Relaxed structures from a DFT study of the gas-phase ligand exchange NbI5 + AlH3 → NbHI4 + AlH2I

They can include metastable forms and fragments. Learned potentials proposed many of the starting structures.

A free molecule (1 H, 4 I and 1 Nb atoms, singlet), relaxed in ωB97X-D3(BJ):
6
pbc="F F F"
Nb -0.087 -0.007 -0.021
H 1.549 0.138 0.388
I 0.051 1.341 2.213
I -1.523 -1.995 0.781
I -1.288 1.742 -1.487
I 1.299 -1.219 -1.874

The products' complex (1 Al, 3 H, 5 I and 1 Nb atoms, singlet), relaxed in ωB97X-D3(BJ):
10
pbc="F F F"
Nb -0.456 0.247 -1.189
I -2.705 1.131 -0.165
I -0.954 -2.11 -2.072
I 0.454 1.548 -3.24
I 2.363 -1.639 1.905
I 0.991 2.029 0.47
Al 0.413 -0.157 1.692
H -0.565 -0.645 0.422
H -0.55 0.102 2.905
H 1.009 -0.503 -0.727

The reactants' complex (1 Al, 3 H, 5 I and 1 Nb atoms, singlet), relaxed in ωB97X-D3(BJ):
10
pbc="F F F"
Nb 0.582 -1.586 0.536
I -0.225 -1.35 -1.865
I -1.194 0.378 1.293
I 2.518 -0.009 1.09
I 2.113 -3.656 0.092
I -0.689 -2.977 2.355
Al -0.799 2.201 -0.743
H 0.772 2.015 -0.95
H -1.33 3.505 0
H -1.748 1.479 -1.808
